Relaxed surfaces of Nb29S4Se6 (C2/m)

Miller indices refer to the conventional cell with roughly a = 31.6 Å, b = 3.4 Å, c = 15.6 Å, beta = 117.4°. A slab's termination, or an adsorbate's site, needn't be the most stable one. Unless it was free, the lattice is the bulk crystal's, which may come from another functional.

A (001) slab (29 Nb, 4 S and 6 Se atoms), relaxed in r2SCAN:
39
Lattice="3.3625 0 0 1.6812 15.8079 0 0 0 28.5044" pbc="T T F"
Se 3.363 8.62 7.389
Nb 1.682 10.387 8.38
S 3.362 5.43 8.553
Nb 1.681 7.254 9.038
Se 3.363 12.198 9.331
Se 3.362 2.196 9.38
Nb 1.681 4.173 9.995
Nb 3.363 9.395 10.214
S 1.681 14.939 10.766
Nb 1.681 0.991 11.081
Nb 3.362 6.265 11.12
Nb 1.682 11.442 11.303
Nb 3.362 3.065 12.114
Nb 1.682 8.298 12.229
Nb 3.363 13.63 12.158
Nb 1.681 5.147 13.119
Nb 3.363 10.457 13.339
Nb 1.681 15.736 13.258
Nb 1.681 2.055 14.176
Nb 3.362 7.311 14.252
Nb 1.682 12.566 14.328
Nb 3.362 4.165 15.165
Nb 3.362 14.693 15.247
Nb 1.682 9.474 15.386
Nb 3.362 0.991 16.347
Nb 1.681 6.323 16.275
Nb 3.363 11.557 16.391
Nb 1.68 3.179 17.202
Nb 3.362 8.357 17.384
Nb 1.681 13.63 17.423
S 3.362 15.49 17.739
Nb 3.362 5.226 18.29
Nb 1.681 10.448 18.51
Se 3.363 12.425 19.125
Se 3.362 2.423 19.173
Nb 1.681 7.367 19.467
S 3.363 9.192 19.952
Nb 1.681 4.235 20.124
Se 3.362 6.001 21.116

A (20-1) slab (29 Nb, 4 S and 6 Se atoms), relaxed in r2SCAN:
39
Lattice="3.3625 0 0 1.6812 16.2999 0 0 0 32.4093" pbc="T T F"
S 1.681 6.354 7.56
Nb 3.362 7.352 9.057
Se 1.681 9.491 9.225
Nb 1.681 5.287 9.799
Nb 3.362 10.101 11.188
Nb 1.681 7.811 11.514
S 1.681 12.007 11.52
Nb 3.362 5.527 11.906
Nb 1.681 3.358 12.325
Nb 3.362 12.641 13.334
Nb 1.681 10.355 13.636
Se 1.681 14.726 13.591
Nb 3.362 8.114 13.869
Nb 1.681 5.822 14.145
Nb 3.362 3.447 14.422
Se 1.681 1.413 14.692
Nb 3.362 15.228 15.621
Nb 1.681 12.87 15.734
Nb 3.362 10.566 15.931
Nb 1.681 8.241 16.205
Nb 3.362 5.915 16.478
Nb 1.681 3.611 16.675
Nb 3.362 1.253 16.788
Se 1.681 15.069 17.717
Nb 3.362 13.034 17.987
Nb 1.681 10.659 18.264
Nb 3.362 8.367 18.541
Se 1.681 1.755 18.819
Nb 1.681 6.127 18.774
Nb 3.362 3.84 19.075
Nb 1.681 13.124 20.084
Nb 3.362 10.955 20.503
S 1.681 4.475 20.889
Nb 1.681 8.671 20.895
Nb 3.362 6.381 21.222
Nb 1.681 11.194 22.61
Se 1.681 6.991 23.184
Nb 3.362 9.13 23.352
S 1.681 10.128 24.849

A (91-1) slab (145 Nb, 20 S and 30 Se atoms), relaxed in r2SCAN:
195
Lattice="16.0697 0 0 5.7121 19.2759 0 0 0 25.4526" pbc="T T F"
Se 14.662 15.484 7.016
Se 11.309 19.013 7.28
Se 3.255 8.854 7.403
Se 16.529 2.63 7.536
S 4.687 4.384 7.481
S 18.21 13.426 7.604
Se 14.271 11.677 7.737
S 7.292 17.382 7.674
S 15.161 7.123 7.764
Nb 15.889 17.848 7.797
Nb 8.111 0.41 7.874
Nb 5.957 2.291 7.899
Nb 12.788 16.973 7.885
Nb 11.103 1.189 8.003
Nb 8.97 3.017 8.05
Nb 7.05 4.991 7.991
Nb 5.736 9.53 8.009
Nb 14.032 1.994 8.118
Nb 9.901 5.729 8.145
Nb 4.803 6.825 8.054
Nb 7.762 7.676 8.127
Nb 8.741 10.183 8.142
Nb 3.53 11.376 8.051
Nb 6.573 12.131 8.144
Nb 4.489 14.095 8.073
Nb 18.042 15.884 8.116
Nb 4.965 16.649 8.109
Nb 18.865 18.595 8.087
Nb 0.16 0.119 8.198
Nb 12.082 3.847 8.185
Nb 15.017 4.682 8.201
Nb 12.779 6.521 8.156
Nb 10.855 8.423 8.204
Nb 11.718 11.076 8.172
Nb 9.666 12.789 8.213
Nb 12.882 13.838 8.242
Nb 13.86 9.168 8.321
Nb 7.49 14.94 8.27
Se 10.701 15.297 8.278
Se 14.302 17.574 9.878
Se 4.514 1.836 10.044
Nb 12.03 19.147 9.98
Nb 5.048 4.454 10.111
S 3.488 6.474 10.141
Se 18.095 10.94 10.148
Nb 7.298 2.582 10.219
Nb 3.804 8.97 10.228
Nb 9.446 0.748 10.264
Nb 15.847 2.413 10.318
Nb 6.102 7.145 10.325
Nb 4.824 11.71 10.311
Nb 18.587 13.553 10.252
S 17.042 15.532 10.334
Nb 6.758 17.125 10.314
Nb 17.228 18.078 10.336
S 1.241 0.355 10.386
Nb 12.584 1.556 10.436
Nb 10.469 3.416 10.443
Se 16.436 5.016 10.365
Nb 8.283 5.27 10.421
Nb 14.662 7.018 10.396
Nb 7.024 9.836 10.438
Nb 8.009 12.5 10.425
Nb 5.784 14.414 10.408
Nb 19.568 16.27 10.369
Nb 20.45 18.947 10.382
Nb 13.625 4.258 10.453
Nb 11.433 6.104 10.532
Nb 9.229 7.977 10.488
Nb 12.374 8.814 10.501
S 14.982 9.532 10.505
Nb 10.232 10.66 10.525
Nb 13.45 11.538 10.476
Nb 11.205 13.375 10.454
Se 13.987 14.117 10.522
Nb 9.016 15.204 10.487
Nb 12.175 16.09 10.509
Se 9.989 17.621 10.787
Se 7.717 0.577 12.193
Nb 5.587 2.132 12.481
Se 3.816 4.103 12.463
Nb 6.57 4.805 12.603
Nb 4.301 6.689 12.553
S 2.751 8.69 12.551
Nb 5.316 9.373 12.629
Nb 19.109 11.185 12.626
Se 17.376 13.172 12.617
Nb 20.109 13.941 12.635
Nb 0.321 0.131 12.731
Nb 11.02 1.054 12.722
Nb 14.17 1.925 12.744
S 16.686 2.636 12.707
Nb 8.787 2.962 12.66
Nb 9.816 5.657 12.74
Nb 7.507 7.493 12.705
Nb 8.526 10.23 12.726
Nb 6.238 12.089 12.668
Nb 9.546 12.967 12.748
Nb 7.237 14.803 12.713
Nb 17.884 15.772 12.697
Nb 5.018 16.648 12.694
S 16.436 17.825 12.745
Nb 18.952 18.536 12.708
Nb 12.035 3.812 12.759
Nb 15.238 4.688 12.755
Nb 13.013 6.519 12.818
Se 15.746 7.289 12.836
Nb 10.814 8.371 12.784
Nb 14.014 9.276 12.827
Nb 11.737 11.088 12.823
Nb 10.483 15.656 12.85
Nb 8.266 17.499 12.793
S 14.302 11.77 12.902
Nb 12.752 13.772 12.9
Se 13.237 16.357 12.99
Nb 11.466 18.328 12.971
Se 3.624 0.607 13.259
Se 7.064 2.84 14.666
Nb 4.878 4.37 14.943
Se 3.066 6.344 14.93
Nb 6.821 9.801 14.927
S 18.141 10.929 14.948
Nb 5.62 14.357 14.921
Nb 8.037 5.256 14.965
Nb 11.268 6.047 15.045
Nb 5.848 7.086 14.998
Nb 9.044 7.96 15.027
Nb 3.603 8.923 14.977
Nb 10.029 10.624 15.014
Nb 4.679 11.646 14.951
Nb 7.824 12.483 14.965
Nb 8.77 15.191 15.031
Nb 19.498 16.202 15
Nb 6.584 17.045 15.01
Nb 20.538 18.904 15.016
S 10.1 0.83 15.067
Nb 12.673 1.514 15.071
Nb 15.895 2.383 15.116
Nb 10.295 3.335 15.139
Nb 13.555 4.191 15.083
S 16.081 4.928 15.118
Nb 12.229 8.751 15.141
Nb 10.951 13.316 15.127
Nb 18.46 13.443 15.057
Se 16.686 15.445 15.088
Nb 17.276 18.047 15.134
Nb 1.895 0.437 15.189
Nb 14.536 6.908 15.201
Nb 13.249 11.49 15.224
Nb 9.755 17.879 15.234
Se 15.027 9.52 15.304
S 13.565 13.986 15.312
Nb 12.005 16.007 15.342
Se 12.539 18.625 15.409
Nb 5.023 1.313 15.473
Se 2.751 2.886 15.575
Nb 19.263 11.292 17.131
Se 6.352 5.164 17.175
Nb 9.563 5.52 17.182
Nb 4.171 6.622 17.21
Nb 7.387 7.672 17.24
Nb 6.198 12.038 17.249
Nb 11.181 1.065 17.255
Nb 12.087 3.812 17.344
Nb 15.08 4.577 17.336
Nb 10.48 8.329 17.309
Nb 5.334 9.384 17.28
Nb 8.312 10.277 17.31
Nb 9.291 12.785 17.326
Nb 4.274 13.94 17.296
Nb 7.152 14.732 17.307
Nb 18.105 15.778 17.252
Nb 4.971 16.613 17.268
Nb 19.09 18.467 17.335
Nb 14.258 1.865 17.366
Nb 12.564 6.365 17.379
Nb 13.523 9.084 17.402
Nb 11.317 10.93 17.444
Nb 12.25 13.635 17.398
Nb 8.083 17.443 17.403
Nb 5.95 19.272 17.449
Nb 10.003 15.47 17.462
Nb 3.23 0.775 17.579
Nb 4.265 3.488 17.567
Nb 11.096 18.169 17.554
Nb 1.164 2.613 17.656
Se 2.782 8.783 17.716
S 17.961 13.338 17.689
S 9.761 3.078 17.778
S 14.913 7.035 17.848
Se 16.593 17.83 17.916
Se 13.798 11.607 18.05
S 12.366 16.076 17.972
Se 5.744 1.447 18.173
Se 2.391 4.976 18.437

A (11-2) slab (116 Nb, 16 S and 24 Se atoms), relaxed in r2SCAN:
156
Lattice="15.897 0 0 7.9809 15.1149 0 0 0 26.9866" pbc="T T F"
Se 19.704 13.583 6.978
Se 11.863 3.914 7.06
Se 10.419 11.269 7.315
S 16.435 14.962 7.523
Nb 14.176 5.204 7.642
S 7.152 12.754 7.658
Nb 7.71 2.152 7.94
Nb 4.586 3.074 7.946
Nb 17.288 4.127 7.865
Nb 10.862 0.834 8.049
Nb 21.884 14.969 8.105
Nb 13.48 7.519 8.208
Nb 9.294 13.921 8.228
Nb 12.142 13.109 8.357
Nb 16.505 6.581 8.518
Nb 9.861 3.568 8.714
Nb 3.618 5.582 8.658
Nb 13.133 2.388 8.83
Nb 6.693 4.567 8.751
Nb 16.272 1.433 8.958
Nb 17.951 13.58 9.037
Nb 3.48 0.387 9.105
Nb 20.957 12.592 9.121
Nb 14.536 14.513 9.098
Se 15.411 8.934 9.214
Nb 8.563 11.348 9.264
Nb 11.357 10.115 9.452
Nb 12.267 4.956 9.613
Se 5.778 6.92 9.579
S 18.509 7.738 9.597
Nb 15.368 3.904 9.781
S 8.843 5.524 9.754
Nb 2.643 2.888 9.926
Nb 8.888 0.813 10.021
Nb 5.751 1.823 10
Se 11.794 7.551 10.184
Nb 7.385 13.737 10.199
Nb 20.061 14.837 10.224
Se 13.213 11.661 10.274
Nb 10.508 12.67 10.446
Nb 14.525 6.54 10.508
Nb 17.64 5.461 10.693
Nb 4.887 4.408 10.782
Nb 11.159 2.203 10.949
Nb 7.994 3.301 10.907
S 6.526 11.365 10.902
S 16.055 13.574 10.86
Se 19.141 12.221 10.975
Nb 14.343 1.086 11.113
Nb 1.576 0.066 11.238
Nb 13.67 9.192 11.252
Se 9.575 10.007 11.277
Nb 12.684 14.089 11.352
Nb 16.842 8.167 11.467
Nb 4.043 7.16 11.625
Nb 7.201 6.037 11.699
Nb 10.279 4.832 11.76
Nb 13.428 3.665 11.855
Nb 16.605 2.598 12.009
Nb 7.009 0.438 12.178
Nb 3.851 1.564 12.166
Nb 18.067 14.396 12.221
Nb 21.28 13.249 12.282
Nb 8.515 12.215 12.4
Se 15.743 10.353 12.479
Nb 11.712 11.187 12.528
Nb 12.588 6.346 12.564
Nb 15.723 5.249 12.745
Se 6.179 8.271 12.751
S 18.847 9.155 12.756
Nb 3.013 4.199 12.91
S 9.237 6.839 12.89
Nb 6.121 3.109 13.01
Nb 9.265 1.986 13.06
Nb 12.396 0.809 13.217
Nb 23.567 14.857 13.295
Se 12.164 8.779 13.43
Nb 14.844 7.863 13.525
Nb 10.812 13.793 13.462
Se 13.492 12.877 13.556
Nb 17.985 6.8 13.692
Nb 5.279 5.733 13.769
Nb 8.41 4.555 13.927
Nb 11.554 3.432 13.977
Nb 14.662 2.342 14.077
S 16.419 14.817 14.097
Nb 1.952 1.292 14.241
S 6.809 12.502 14.231
Se 19.477 13.385 14.236
Nb 5.087 0.195 14.423
Nb 13.944 10.469 14.458
Se 9.913 11.303 14.507
Nb 17.141 9.441 14.587
Nb 20.273 8.407 14.704
Nb 13.824 4.977 14.821
Nb 10.666 6.103 14.809
Nb 7.589 7.26 14.765
Nb 16.967 3.943 14.978
Nb 4.247 2.876 15.131
Nb 7.396 1.709 15.227
Nb 10.474 0.504 15.287
Nb 21.613 14.497 15.362
Nb 8.814 13.489 15.52
Nb 12.972 7.567 15.635
Nb 16.099 6.476 15.748
Se 16.081 11.65 15.709
Nb 11.986 12.464 15.735
Nb 3.332 5.455 15.874
Nb 6.516 4.338 16.038
Se 6.515 9.435 16.012
Nb 9.681 3.24 16.08
S 9.601 8.082 16.126
S 19.13 10.291 16.085
Nb 12.788 2.133 16.205
Nb 15.932 1.081 16.293
Nb 3.15 0.001 16.478
Nb 15.148 8.987 16.54
Se 12.442 9.995 16.713
Nb 5.595 6.82 16.762
Nb 18.271 7.919 16.788
Se 13.862 14.106 16.803
Nb 11.924 4.719 16.987
Nb 8.787 5.728 16.966
Nb 15.032 3.653 17.06
S 8.832 1.017 17.233
Nb 2.307 2.637 17.206
Nb 5.408 1.585 17.374
S 23.044 13.918 17.389
Se 19.878 14.737 17.407
Nb 14.299 11.541 17.535
Nb 17.093 10.309 17.722
Se 10.245 12.722 17.772
Nb 14.195 6.154 17.882
Nb 11.12 7.143 17.888
Nb 7.705 8.076 17.95
Nb 20.595 9.064 17.866
Nb 17.3 5.108 18.029
Nb 10.982 1.975 18.235
Nb 4.542 4.154 18.157
Nb 14.057 0.959 18.329
Nb 7.814 2.974 18.273
Nb 9.151 15.076 18.469
Nb 13.514 8.547 18.629
Nb 16.362 7.735 18.759
Nb 12.175 14.137 18.779
Nb 6.813 5.707 18.938
Nb 3.772 6.688 18.882
Nb 13.089 3.467 19.04
Nb 9.965 4.389 19.047
Nb 16.284 2.414 19.122
Nb 3.499 1.338 19.345
S 18.504 8.902 19.328
S 9.221 6.694 19.463
Se 15.237 10.387 19.672
Se 5.813 2.627 19.927
Se 5.952 8.073 20.009

A (311) slab (116 Nb, 16 S and 24 Se atoms), relaxed in r2SCAN:
156
Lattice="16.0697 0 0 -6.1361 15.4167 0 0 0 26.6953" pbc="T T F"
S 2.906 0.724 6.86
Se 1.044 5.296 7.374
S -2.931 7.805 7.696
Nb 2.351 3.011 7.838
Nb 11.621 5.834 7.842
Nb 9.496 11.059 7.775
Nb -2.457 14.044 7.917
Nb 13.886 0.6 8.017
Se 4.932 3.49 8.166
Nb 3.505 5.65 8.24
Nb 8.262 8.885 8.256
Nb 6.074 13.853 8.292
Nb 0.89 0.721 8.44
Se 9.203 1.048 8.418
Nb 10.264 3.491 8.357
Nb -1.328 5.976 8.44
Se -1.22 11.443 8.426
Se 6.255 7.02 8.499
Nb -3.84 11.494 8.472
Nb 11.132 8.934 8.831
Nb 4.516 11.667 8.809
Nb 13.258 3.716 8.942
Se 3.327 9.22 8.87
Nb 9.148 13.897 8.967
Nb 3.931 1.199 9.22
Nb 9.539 6.523 9.396
Nb 7.429 11.694 9.448
Nb 11.683 1.414 9.459
Nb 0.451 3.814 9.576
Nb -1.925 9.121 9.579
Nb 5.882 9.441 9.797
S 8.574 4.27 9.946
Nb -3.963 14.228 9.871
Nb 3.824 14.475 9.882
Nb 12.658 6.753 10.121
S -1.321 14.411 10.055
Nb 14.809 1.592 10.208
Nb 4.216 7.155 10.32
Nb 10.538 11.879 10.333
Nb 3.636 4.203 10.407
S 2.699 12.308 10.406
S -0.831 7.045 10.568
Nb 11.119 4.467 10.66
Nb 9.022 9.606 10.678
Nb 6.943 14.756 10.697
Nb 1.935 1.851 10.913
Nb -2.259 12.216 10.878
Nb 9.323 2.095 11.041
Nb 7.349 7.37 11.019
Nb 5.325 12.442 11.148
Nb -1.731 4.742 11.373
Nb -3.843 9.834 11.351
Nb 3.522 10.154 11.443
Nb -5.913 14.998 11.499
Se 4.724 2.034 11.63
Se 5.677 5.379 11.655
Se 1.919 15.265 11.674
Nb 10.577 7.51 11.84
Nb 12.624 2.378 11.916
Se 1.488 4.468 11.924
Se -1.04 10.086 11.917
Se 2.319 7.829 11.97
Nb 8.508 12.677 11.958
Nb 8.828 5.151 12.344
Nb 6.808 10.326 12.338
Nb -2.619 15.21 12.277
Nb 10.857 0.086 12.357
Nb -0.219 2.528 12.624
Nb -2.244 7.771 12.598
Nb -4.356 12.894 12.712
Nb 5.142 8.028 12.766
Nb 2.984 13.097 12.796
S 7.914 2.89 12.993
Nb 12.051 5.413 13.086
Nb 10.119 10.518 13.147
Nb 14.101 0.289 13.152
Nb 3.486 5.742 13.17
S -1.759 13.068 13.267
S 2.039 10.865 13.428
Nb 2.929 2.774 13.525
Nb 8.384 8.227 13.543
Nb 6.231 13.415 13.548
Nb 10.434 3.103 13.61
S -1.499 5.627 13.702
Nb 1.274 0.489 13.93
Nb -2.704 10.836 13.899
Nb 4.636 11.039 13.983
Nb 8.66 0.745 14.097
Nb 6.635 5.988 14.071
Nb 11.628 8.43 14.338
Nb 13.657 3.365 14.351
Nb 2.898 8.723 14.419
Nb 9.541 13.607 14.358
Se 4.097 0.687 14.725
Nb 7.841 11.256 14.737
Se 4.928 4.048 14.772
Nb 9.861 6.138 14.779
Se 1.32 13.847 14.778
Nb 11.909 1.007 14.855
Se 0.739 3.137 15.04
Se -1.64 8.668 15.022
Se 1.692 6.482 15.066
Nb 6.193 8.935 15.196
Nb 8.147 3.775 15.323
Nb -3.243 13.779 15.252
Nb 4.122 14.099 15.345
Nb 11.025 11.49 15.548
Nb 15.137 1.146 15.676
Nb 13.162 6.421 15.654
Nb 4.481 6.665 15.783
Nb 2.539 11.717 15.817
Nb 11.367 4.049 16.035
Nb 9.406 9.177 15.998
Nb 7.327 14.326 16.018
S 7.247 1.471 16.127
Nb 2.779 4.314 16.288
S -2.419 11.625 16.29
Nb 2.2 1.361 16.375
Nb 5.811 12.054 16.363
Nb 7.676 6.924 16.487
Nb 9.828 1.763 16.575
S 1.601 9.522 16.64
S 13.911 4.247 16.75
Nb -3.544 9.458 16.813
Nb 4.242 9.705 16.825
Nb -5.603 14.492 16.898
Nb 5.965 4.702 17.119
Nb 2.204 14.812 17.116
Nb 10.802 7.102 17.237
Nb 8.92 12.239 17.248
Nb 12.947 1.994 17.3
Nb 2.485 7.318 17.476
Nb 7.201 10.035 17.728
Nb 9.227 4.8 17.753
Se -3.048 14.713 17.825
Nb -4.237 12.266 17.886
Nb 5.217 14.999 17.865
Se 0.16 1.497 18.196
Nb 4.119 12.439 18.223
Nb 7.743 2.54 18.256
Nb 12.222 5.026 18.339
Se -2.788 7.469 18.278
Nb 5.526 7.795 18.256
Se 1.5 12.49 18.269
Nb 10.275 10.08 18.403
Nb 8.088 15.048 18.439
Nb 2.911 2.866 18.455
Se 1.484 5.027 18.529
Nb 8.6 7.916 18.678
Nb 2.736 9.889 18.779
Nb 10.865 2.682 18.853
Nb 4.064 5.506 18.857
Nb 6.854 12.874 18.921
S 9.346 0.711 19
Se 5.371 3.22 19.322
S 3.51 7.792 19.835

A (71-1) slab (116 Nb, 16 S and 24 Se atoms), relaxed in r2SCAN with the first 59 atoms held:
156
Lattice="16.0697 0 0 6.4157 17.1811 0 0 0 25.3314" pbc="T T F"
Se 3.984 7.955 10.805
Nb 9.748 10.151 10.754
Nb 15.109 9.007 10.867
Nb 18.286 9.934 11.041
Nb 12.887 10.935 11.021
Nb 7.487 11.97 10.975
Nb 18.159 12.97 10.956
Nb 5.266 13.897 11.13
Nb 10.626 12.754 11.242
Se 16.391 14.95 11.192
S 13.154 13.414 11.436
Nb 8.478 14.661 11.43
Nb 19.145 15.68 11.395
Nb 10.5 0.358 11.596
Se 16.092 11.368 11.554
Nb 6.274 16.521 11.636
Nb 11.657 15.45 11.703
Nb 13.675 1.174 11.848
Nb 3.015 0.094 11.928
S 8.935 2.346 11.879
Se 5.774 0.838 12.123
Nb 0.844 1.957 12.142
Nb 11.523 3.007 12.089
Nb 14.663 3.816 12.337
Nb 9.269 4.817 12.318
Nb 3.986 2.815 12.356
Nb 12.412 5.675 12.532
Nb 1.732 4.625 12.586
Se 7.481 6.793 12.551
Nb 10.241 7.538 12.746
S 4.32 5.285 12.795
Nb 15.65 6.457 12.826
Nb 13.397 8.291 13.038
Nb 8.014 9.363 12.971
Nb 2.756 7.273 13.079
Se 19.648 13.445 13.12
Nb 11.193 10.152 13.245
S 6.517 11.399 13.238
Nb 16.595 9.133 13.279
Nb 9.045 12.059 13.432
Se 19.35 9.863 13.483
Nb 14.405 10.915 13.545
Nb 17.455 14.878 13.633
Nb 17.582 11.842 13.719
Nb 12.184 12.843 13.699
Nb 6.784 13.878 13.653
Nb 20.632 15.805 13.808
Nb 9.923 14.661 13.92
Se 15.687 16.858 13.869
Nb 12.026 0.407 14.073
S 12.45 15.321 14.114
Nb 7.775 16.569 14.108
Se 15.389 13.276 14.232
Nb 15.225 1.248 14.314
Nb 9.796 2.266 14.273
Nb 4.538 0.177 14.381
Nb 12.971 3.082 14.526
Nb 2.311 2.002 14.606
S 8.231 4.254 14.557
Se 4.666 9.807 7.43
S 8.311 7.811 7.565
Nb 16.883 2.688 7.705
Nb 11.784 3.966 7.702
Se 4.348 5.982 7.704
S 2.863 1.137 7.83
Nb 14.819 4.445 7.837
Nb 9.753 5.734 7.846
Nb 3.72 3.476 7.947
Nb 17.791 5.306 7.988
Nb 12.765 6.409 8.037
Nb 10.659 8.322 8.193
Se 17.418 13.24 8.199
Nb 15.824 7.045 8.253
Nb 8.215 10.145 8.44
S 13.586 11.607 8.426
Nb 18.982 8.02 8.472
Nb 18.881 11.149 8.512
Nb 5.994 12.036 8.51
Nb 13.677 9.123 8.579
Nb 11.231 10.86 8.622
Se 16.8 9.479 8.713
Nb 9.112 12.779 8.836
Nb 19.962 13.816 8.809
Nb 6.944 14.548 8.955
S 9.95 0.55 9.063
Nb 17.785 15.681 9.105
Se 12.543 16.106 9.07
Nb 12.195 13.514 9.189
Nb 20.783 16.407 9.219
Nb 9.999 15.297 9.257
Nb 12.388 1.162 9.405
Nb 7.865 17.088 9.491
Nb 10.133 2.971 9.619
Nb 15.334 1.9 9.721
Nb 4.509 0.869 9.763
Se 8.264 4.88 9.797
Nb 2.328 2.701 9.976
Nb 13.141 3.835 9.983
S 4.964 3.331 10.066
Nb 16.323 4.567 10.211
Nb 11.006 5.692 10.153
Nb 3.51 5.402 10.34
Nb 8.703 7.482 10.277
Nb 14.17 6.412 10.395
Se 4.352 11.495 10.513
Nb 17.317 7.25 10.59
Nb 11.957 8.3 10.62
S 7.204 9.456 10.572
Nb 16.164 3.837 14.717
Nb 10.821 4.904 14.724
Se 5.085 2.735 14.835
Nb 13.939 5.677 14.946
Nb 8.506 6.708 15.048
Nb 3.31 4.706 15.068
Nb 11.781 7.553 15.136
Nb 17.061 6.456 15.181
Se 6.809 8.789 15.324
Nb 14.962 8.325 15.394
Nb 9.663 9.418 15.393
S 3.57 7.189 15.508
Nb 7.484 11.331 15.561
Nb 18.003 9.118 15.746
Nb 12.76 10.203 15.706
Nb 15.766 11.04 15.905
Nb 10.664 12.136 15.903
Se 18.938 15.405 15.961
Nb 8.472 13.97 16.092
Nb 6.054 15.742 16.077
Nb 13.712 12.849 16.218
S 6.071 13.261 16.191
Nb 16.882 13.709 16.204
Nb 16.745 16.844 16.195
Nb 11.506 14.778 16.253
Nb 13.55 0.65 16.437
Se 18.377 11.637 16.428
Nb 9.079 16.507 16.517
Nb 0.624 1.273 16.69
Nb 11.485 2.325 16.726
Nb 9.291 4.242 16.791
Nb 3.666 2.018 16.906
Nb 14.481 3.159 16.912
Se 8.893 1.695 16.955
Nb 12.283 4.917 17.11
S 11.409 17.13 17.099
Nb 1.421 3.79 17.173
Nb 15.41 5.704 17.303
Se 15 15.053 17.273
Nb 10.36 6.798 17.383
Nb 8.316 8.525 17.436
Nb 18.334 6.42 17.46
Nb 13.364 7.508 17.511
S 7.895 6.113 17.583
Nb 16.332 8.291 17.649
Nb 11.227 9.289 17.694
Se 9.095 11.046 17.722
Se 3.886 4.381 17.942

A (710) slab (116 Nb, 16 S and 24 Se atoms), relaxed in r2SCAN:
156
Lattice="15.714 0 0 -7.3543 18.284 0 0 0 24.9688" pbc="T T F"
Se 2.481 17.768 6.878
Se 2.196 4.892 7.493
Nb 11.61 4.481 7.62
S 3.05 13.23 7.561
Nb 10.367 1.965 7.657
Nb 13.442 2.397 7.945
Se 3.291 8.642 7.927
Nb 3.483 15.628 7.931
Nb -0.957 4.688 8.043
S 12.867 6.628 7.999
Nb 4.851 18.237 7.955
Nb 0.813 2.582 8.148
Nb 15.207 0.152 8.319
Se 5.154 0.99 8.383
Nb 5.39 13.553 8.371
Nb 3.943 11.108 8.478
Nb 6.49 16.07 8.452
Nb 2.532 0.583 8.631
Nb 3.812 3.214 8.628
Nb 4.129 6.348 8.808
Nb 5.808 8.908 8.761
Nb 7.005 11.423 8.847
Nb -6.028 16.406 8.797
Nb 8.378 13.907 8.868
S -1.874 14.567 8.967
Nb -4.344 14.297 9.132
Nb -2.942 16.805 9.089
Se 6.056 4.653 9.221
Nb 7.617 6.92 9.175
Nb 8.911 9.396 9.164
Nb 10.254 11.765 9.243
Se -1.019 9.996 9.442
Nb 9.635 4.633 9.496
Nb 10.842 7.227 9.478
Nb -3.674 9.719 9.516
S 8.896 2.248 9.568
Nb -2.416 12.231 9.665
Se 1.719 15.685 9.849
Nb 2.679 18.208 9.758
Nb 11.518 2.447 10.017
Nb 12.787 4.918 9.993
Nb -1.715 7.559 10.05
Nb 3.149 13.459 10.249
S -0.406 5.42 10.312
Nb 4.569 16.051 10.399
Nb 13.338 0.28 10.478
Nb -0.875 2.838 10.482
Se 2.027 2.929 10.466
S 2.47 11.035 10.467
Nb 0.853 0.595 10.815
Nb 3.687 8.837 10.75
Nb 4.017 1.116 10.933
Se 2.742 6.386 10.938
Nb 5.126 11.389 10.853
Nb 6.456 13.938 10.917
Nb 7.802 16.422 10.934
Nb 4.223 4.192 11.23
Nb 5.612 6.718 11.186
Nb 6.987 9.258 11.236
Nb -4.65 16.821 11.208
Nb 8.351 11.784 11.3
Nb 9.697 14.323 11.329
Se -1.828 17.224 11.398
Nb -2.698 14.713 11.53
Nb 7.547 4.61 11.561
Nb 8.913 7.152 11.56
Nb 10.292 9.642 11.636
Nb -4.136 12.193 11.665
Se 6.067 2.435 11.954
Nb 9.455 2.393 12.036
Nb 10.863 5.008 12.002
Nb 12.213 7.528 12.024
Nb -2.111 10.074 12.04
S -1.493 12.505 11.953
S 1.477 18.233 12.006
Nb 2.591 16.021 12.37
Nb 11.381 0.301 12.471
Nb 12.693 2.832 12.498
Se -0.678 7.901 12.469
Se 1.684 13.517 12.5
Nb -1.586 5.397 12.599
Nb 14.619 0.741 12.933
Nb 3.117 11.344 12.929
Nb 4.506 13.89 12.945
Se 2.292 0.699 13.015
S -0.472 3.184 12.963
S 2.499 8.913 13.016
Nb 5.856 16.41 12.967
Nb 5.141 9.225 13.304
Nb 6.427 11.776 13.333
Nb 3.703 6.705 13.439
Nb 7.806 14.266 13.409
Nb -6.541 16.807 13.408
Se 2.833 4.194 13.57
Nb 7.022 7.095 13.64
Nb 8.368 9.634 13.669
Nb 9.733 12.16 13.733
Nb -3.218 17.226 13.739
Nb 5.655 4.597 13.761
Nb -4.607 14.7 13.783
Nb 4.342 2.018 14.036
Nb 8.918 4.996 14.035
Se -1.737 15.032 14.031
Nb 10.264 7.48 14.051
Nb 11.594 10.029 14.116
Nb 7.506 2.539 14.153
Nb -2.681 12.581 14.219
Se 6.333 0.205 14.503
Nb 9.234 0.296 14.487
Nb 10.736 2.854 14.491
S -1.464 10.383 14.501
Nb 12.151 5.367 14.57
Nb -2.144 7.959 14.72
S 1.412 15.998 14.656
Nb 2.72 13.859 14.918
Nb 12.556 0.687 14.952
Nb 3.932 16.499 14.975
Se -0.714 5.733 15.12
Nb 14.04 3.21 15.211
Nb 3.421 9.187 15.304
S 15.178 0.886 15.401
Se 2.024 11.421 15.527
Nb 4.679 11.699 15.452
Nb 5.877 14.191 15.491
Nb 7.084 16.785 15.473
Nb 6.465 9.652 15.725
Se -5.05 16.765 15.748
Nb 5.349 7.121 15.837
Nb 7.808 12.022 15.805
Nb 9.102 14.498 15.794
Nb 3.947 4.613 15.879
S 2.88 6.851 16.002
Nb 8.342 7.511 16.101
Nb 9.714 9.995 16.122
Nb 7.033 5.012 16.172
Nb -4.803 12.509 16.208
Nb -3.123 15.07 16.161
Nb 5.828 2.551 16.338
Nb -2.807 18.204 16.341
Nb 10.23 5.348 16.517
Nb -2.937 10.31 16.491
Se 3.205 2.144 16.586
Nb 8.867 2.982 16.649
Nb 11.329 7.865 16.598
Nb 7.546 0.552 16.821
Nb 1.962 16.73 16.926
Nb 10.632 0.737 17.023
Nb 11.869 3.181 17.013
Nb 13.236 5.79 17.037
Se -2.286 12.776 17.041
S 3.852 14.79 16.969
Nb 13.707 1.169 17.312
Nb 5.11 16.937 17.349
S -2.045 8.188 17.408
Se -1.191 16.526 17.476
Se 14.238 3.65 18.091
